Relaxed surfaces of SiC (P3m1)

Miller indices refer to the conventional cell with roughly a = 3.1 Å, c = 25.2 Å. A slab's termination, or an adsorbate's site, needn't be the most stable one. Unless it was free, the lattice is the bulk crystal's, which may come from another functional.

A (11-20) slab with H added as an adsorbate (C50HSi50, net moment 1 μB), relaxed in HSE06+D4 with the first 60 atoms held:
101
Lattice="5.3313 0 0 0 25.182 0 0 0 19.8761" pbc="T T F"
C 0.007 1.835 5.589
C 5.325 6.879 5.58
C 0.006 11.918 5.58
C 0.002 16.97 5.604
C 3.548 19.465 5.589
C 3.553 24.522 5.604
C 1.747 4.33 5.667
C 3.582 9.372 5.667
C 1.749 14.415 5.668
C 1.809 21.964 5.668
Si 5.134 0.102 5.841
Si 0.179 5.14 5.813
Si 5.152 10.18 5.813
Si 0.182 15.227 5.828
Si 3.752 17.732 5.84
Si 3.374 22.779 5.828
Si 1.586 2.596 5.852
Si 3.747 7.64 5.857
Si 1.583 12.682 5.857
Si 1.971 20.229 5.851
C 2.688 1.859 7.136
Si 4.455 2.5 7.086
C 4.438 4.386 7.126
Si 2.675 5.008 7.11
C 2.643 6.891 7.134
Si 0.877 7.535 7.084
C 0.892 9.422 7.125
Si 2.654 10.048 7.11
C 2.687 11.93 7.133
Si 4.454 12.572 7.085
C 4.441 14.458 7.128
Si 2.683 15.086 7.112
C 2.664 16.965 7.128
Si 0.902 17.612 7.093
C 0.868 19.489 7.134
Si 4.431 20.128 7.086
C 4.447 22.013 7.129
Si 0.874 22.638 7.112
C 0.892 24.517 7.128
Si 2.655 25.164 7.094
C 5.321 1.891 8.688
Si 1.779 2.512 8.688
C 1.807 4.409 8.688
Si 0.022 5.035 8.688
C 0.011 6.929 8.688
Si 3.551 7.549 8.688
C 3.522 9.447 8.688
Si 5.307 10.072 8.688
C 5.319 11.965 8.688
Si 1.78 12.586 8.688
C 1.813 14.482 8.688
Si 0.031 15.11 8.688
C 0.035 17.003 8.688
Si 3.579 17.626 8.688
C 3.566 19.519 8.688
Si 1.776 20.14 8.688
C 1.744 22.035 8.688
Si 3.526 22.663 8.688
C 3.522 24.555 8.688
Si 5.308 25.179 8.688
C 2.69 1.862 10.227
C 4.433 4.387 10.236
C 2.642 6.892 10.23
C 0.9 9.425 10.237
C 2.696 11.931 10.228
C 4.437 14.471 10.228
Si 2.679 15.109 10.242
C 2.679 16.973 10.212
Si 0.921 17.623 10.21
C 0.868 19.489 10.246
C 4.454 22.011 10.229
Si 0.872 22.644 10.248
C 0.896 24.522 10.231
Si 4.451 2.503 10.273
Si 2.676 5.009 10.252
Si 0.883 7.538 10.274
Si 2.657 10.047 10.251
Si 4.455 12.577 10.269
Si 4.426 20.121 10.286
Si 2.654 25.168 10.265
Si 5.133 0.109 11.499
Si 1.576 2.603 11.487
Si 0.183 5.145 11.527
Si 3.759 7.646 11.482
Si 5.15 10.186 11.526
Si 1.587 12.679 11.485
Si 0.194 15.171 11.514
Si 2.002 20.263 11.496
Si 3.374 22.789 11.507
C 1.745 4.333 11.689
C 3.588 9.375 11.689
C 1.767 14.409 11.7
Si 3.572 17.682 11.733
C 1.807 21.993 11.688
C 3.56 24.528 11.744
C 0.006 1.839 11.761
C 5.328 6.881 11.769
C 0.011 11.924 11.767
C 5.312 16.948 11.762
C 3.552 19.48 11.77
H 0.545 17.287 12.637
